Relaxed structures: InAs/In0.8125Al0.125Ga0.0625As0.5625Sb0.4375 on GaP0.1875Sb0.8125(001)

Each layer is strained to the substrate's lattice, and an alloy is one quasirandom cell.

Bulk In0.8125Al0.125Ga0.0625As0.5625Sb0.4375, strained in its (001) plane (2 Al, 9 As, 1 Ga, 13 In and 7 Sb atoms), relaxed in r2SCAN+rVV10:
32
Lattice="8.4612 0 0 0 8.4612 0 0 0 12.8446" pbc="T T T"
In 4.251 8.431 0.562
In 8.445 0.098 0.675
In 4.15 4.22 0.699
Ga 0.094 4.144 0.789
As 2.042 4.15 2.27
Sb 6.423 4.167 2.302
Sb 2.14 0.044 2.373
Sb 6.322 0.084 2.41
In 2.063 6.2 3.869
In 6.395 6.323 3.999
In 2.087 2.235 4.108
In 6.361 2.171 4.234
Sb 4.187 6.319 5.626
As 4.195 2.181 5.689
As 0.022 2.256 5.8
Sb 0.044 6.226 5.757
In 0.076 0.08 7.27
In 4.155 0.094 7.255
In 4.246 4.176 7.362
Al 8.45 4.154 7.385
As 2.026 4.188 8.772
As 2.118 0.051 8.884
As 6.433 4.271 8.854
Sb 6.345 8.402 8.972
In 2.151 6.315 10.313
In 2.085 2.159 10.43
Al 6.288 6.179 10.415
In 6.385 2.244 10.531
As 4.291 6.267 11.863
As 4.202 2.15 11.957
Sb 8.405 6.223 12.014
As 0.042 2.258 12.075

A superlattice of the two layers (2 Al, 36 As, 2 Ga, 44 In and 12 Sb atoms), relaxed in r2SCAN:
96
Lattice="8.4612 0 0 0 8.4612 0 0 0 37.8723" pbc="T T T"
In 0.028 0.085 0.813
In 4.202 0.063 0.783
In 0.004 4.141 0.847
In 4.222 4.165 0.858
As 6.338 0.03 2.322
As 2.122 0.033 2.378
As 2.111 4.201 2.397
As 6.347 4.197 2.38
In 6.342 2.098 3.935
In 2.111 6.351 3.893
In 6.348 6.36 3.868
In 2.119 2.112 3.96
As 4.236 6.349 5.428
As 8.454 6.35 5.435
As 4.237 2.112 5.483
As 8.454 2.111 5.477
In 4.234 4.244 6.995
In 8.458 4.241 6.998
In 4.233 8.447 6.999
In 8.459 8.451 7
As 2.118 4.237 8.541
As 6.344 4.237 8.543
As 2.117 8.458 8.535
As 6.345 8.458 8.538
In 2.121 2.111 10.08
In 6.341 2.113 10.078
In 2.119 6.353 10.085
In 6.344 6.352 10.082
As 4.234 2.102 11.636
As 8.459 2.108 11.615
As 4.235 6.367 11.627
As 8.46 6.356 11.613
In 0.002 4.235 13.138
In 4.233 4.242 13.144
In 4.246 8.458 13.209
In 8.451 8.46 13.167
As 2.116 4.249 14.67
As 6.35 4.248 14.676
As 2.096 8.453 14.716
As 6.371 8.452 14.763
In 2.102 2.139 16.205
In 6.367 2.16 16.241
In 2.09 6.332 16.254
In 6.377 6.308 16.292
As 4.218 2.129 17.725
As 0.023 2.242 17.793
As 4.215 6.331 17.781
As 0.023 6.236 17.874
In 0.006 0.043 19.228
In 4.224 0.023 19.262
Ga 0.076 4.2 19.294
In 4.149 4.204 19.315
As 2.006 4.144 20.822
Sb 6.444 4.188 20.865
Sb 2.094 0.063 21.007
Sb 6.365 0.089 20.994
In 2.051 6.182 22.432
In 6.398 6.33 22.575
In 2.055 2.264 22.697
In 6.383 2.19 22.792
As 4.2 2.191 24.228
Sb 4.18 6.321 24.176
Sb 0.044 6.223 24.325
As 0.01 2.268 24.386
In 0.078 0.08 25.826
In 4.157 0.102 25.794
In 4.248 4.179 25.907
Al 8.448 4.162 25.951
As 2.028 4.189 27.313
As 2.124 0.052 27.424
As 6.431 4.272 27.396
Sb 6.343 8.397 27.515
In 2.145 6.314 28.847
Al 6.289 6.172 28.949
In 2.085 2.16 28.962
In 6.388 2.245 29.061
As 4.289 6.245 30.375
As 4.204 2.158 30.473
Sb 8.401 6.217 30.547
As 0.043 2.255 30.603
In 4.264 8.419 31.872
In 8.438 0.095 32.046
In 4.15 4.215 32.071
Ga 0.103 4.138 32.163
Sb 2.171 0.022 33.681
Sb 6.292 0.081 33.744
As 2.051 4.142 33.652
Sb 6.425 4.154 33.668
In 2.089 6.217 35.22
In 6.37 6.328 35.333
In 2.122 2.177 35.437
In 6.325 2.15 35.585
Sb 0.036 6.326 37.05
Sb 4.196 6.304 37.003
As 0.033 2.129 37.05
As 4.184 2.15 37.077
